Relaxed point defects in CaY2Mg5 (Cmmm)

Each is one defect in a periodic cell, named by the atoms that it adds and removes. Nearby atoms may have rearranged, and its site needn't be the most stable one. Unless it was free, the lattice is the bulk crystal's, which may come from another functional.

One Ca vacancy (Ca5Mg30Y12), relaxed in r2SCAN:
47
Lattice="0 0 10.5616 -11.5863 -5.3455 0 -23.1726 -21.3819 0" pbc="T T T"
Mg -27.166 -21.382 0
Mg -24.979 -18.988 0
Mg -21.367 -18.988 0
Ca -19.524 -16.036 0
Mg -17.379 -13.364 0
Ca -15.235 -10.691 0
Mg -11.586 -10.691 0
Mg -13.392 -7.74 0
Mg -9.78 -7.74 0
Mg -7.593 -5.345 0
Mg -5.793 -2.673 0
Mg -24.903 -21.382 2.321
Mg -9.856 -5.345 2.321
Y -30.938 -24.228 2.635
Mg -17.438 -16.036 2.587
Y -15.407 -13.537 2.635
Y -19.352 -13.191 2.635
Mg -17.321 -10.691 2.587
Y -3.821 -2.5 2.635
Y -23.173 -18.52 2.68
Mg -21.227 -16.036 2.748
Mg -13.532 -10.691 2.748
Y -11.586 -8.207 2.68
Mg -26.969 -21.382 5.281
Mg -25.102 -18.642 5.281
Mg -21.243 -18.642 5.281
Ca -19.241 -16.036 5.281
Mg -17.379 -13.364 5.281
Ca -15.518 -10.691 5.281
Mg -11.586 -10.691 5.281
Mg -13.516 -8.085 5.281
Mg -9.657 -8.085 5.281
Mg -7.79 -5.345 5.281
Mg -5.793 -2.673 5.281
Ca 0 0 5.281
Mg -21.227 -16.036 7.813
Mg -13.532 -10.691 7.813
Y -30.938 -24.228 7.927
Y -23.173 -18.52 7.882
Y -15.407 -13.537 7.927
Y -19.352 -13.191 7.927
Y -11.586 -8.207 7.882
Y -3.821 -2.5 7.927
Mg -17.438 -16.036 7.974
Mg -17.321 -10.691 7.974
Mg -24.903 -21.382 8.241
Mg -9.856 -5.345 8.241

One Y vacancy (Ca6Mg30Y11), relaxed in r2SCAN:
47
Lattice="0 0 10.5616 -11.5863 -5.3455 0 -23.1726 -21.3819 0" pbc="T T T"
Ca -19.349 -16.062 0.055
Ca -15.41 -10.716 0.055
Mg -24.956 -18.68 0.174
Mg -21.389 -18.68 0.174
Y -30.743 -24.228 2.64
Mg -28.9 -21.501 2.64
Mg -25.141 -21.406 2.64
Mg -21.527 -16.436 2.64
Y -15.602 -13.537 2.64
Y -19.354 -13.36 2.64
Mg -13.232 -11.091 2.64
Mg -17.445 -10.81 2.64
Y -11.586 -8.223 2.64
Mg -9.617 -5.369 2.64
Y -3.819 -2.669 2.64
Mg -24.956 -18.68 5.107
Mg -21.389 -18.68 5.107
Ca -19.349 -16.062 5.226
Ca -15.41 -10.716 5.226
Mg -27.01 -21.334 5.289
Mg -17.433 -13.348 5.306
Mg -13.54 -7.986 5.313
Mg -9.632 -7.986 5.313
Ca -11.586 -5.391 5.296
Mg -7.748 -5.297 5.289
Mg -5.739 -2.657 5.306
Mg -11.586 -10.57 5.379
Y -30.977 -24.146 7.921
Mg -25.099 -21.393 7.921
Y -23.173 -18.553 7.921
Mg -21.234 -15.978 7.921
Mg -17.385 -16.004 7.921
Y -15.368 -13.455 7.921
Y -19.31 -13.213 7.921
Mg -13.525 -10.632 7.921
Y -11.586 -8.098 7.921
Mg -9.66 -5.357 7.921
Mg -5.788 -5.313 7.921
Y -3.863 -2.522 7.921
Mg -17.433 -13.348 10.537
Mg -11.586 -10.57 10.464
Mg -13.54 -7.986 10.53
Mg -9.632 -7.986 10.53
Ca -11.586 -5.391 10.547
Mg -5.739 -2.657 10.537
Mg -27.01 -21.334 10.553
Mg -7.748 -5.297 10.553

One Mg vacancy (Ca6Mg29Y12), relaxed in r2SCAN:
47
Lattice="0 0 10.5616 -11.5863 -5.3455 0 -23.1726 -21.3819 0" pbc="T T T"
Mg -25.086 -18.783 -0.001
Ca -19.263 -16.036 0.004
Mg -17.398 -13.347 0.037
Mg -11.65 -10.691 0.008
Mg -13.499 -7.945 -0.001
Mg -5.811 -2.69 0.037
Ca -11.332 -5.345 0.219
Y -31.042 -24.387 2.64
Mg -25.163 -21.382 2.64
Y -23.196 -18.521 2.64
Mg -21.197 -16.036 2.64
Mg -17.418 -16.036 2.64
Y -15.439 -13.496 2.64
Y -19.456 -13.032 2.64
Mg -17.285 -10.691 2.64
Mg -13.566 -10.691 2.64
Y -11.61 -8.206 2.64
Y -3.853 -2.54 2.64
Ca -11.332 -5.345 5.062
Mg -17.398 -13.347 5.244
Mg -5.811 -2.69 5.244
Mg -27.053 -21.382 5.287
Mg -25.086 -18.783 5.282
Mg -21.263 -18.571 5.336
Ca -19.263 -16.036 5.277
Ca -15.4 -10.691 5.302
Mg -11.65 -10.691 5.273
Mg -9.676 -8.156 5.336
Mg -13.499 -7.945 5.282
Mg -7.68 -5.345 5.339
Y -30.892 -24.186 7.921
Mg -28.959 -21.382 7.921
Mg -25.023 -21.382 7.921
Y -23.185 -18.609 7.921
Mg -21.253 -16.036 7.921
Y -15.465 -13.483 7.921
Y -19.306 -13.233 7.921
Mg -17.364 -10.691 7.921
Mg -13.492 -10.691 7.921
Y -11.599 -8.118 7.921
Mg -9.684 -5.345 7.921
Y -3.879 -2.553 7.921
Mg -21.263 -18.571 10.506
Ca -15.4 -10.691 10.54
Mg -9.676 -8.156 10.506
Mg -7.68 -5.345 10.503
Mg -27.053 -21.382 10.555
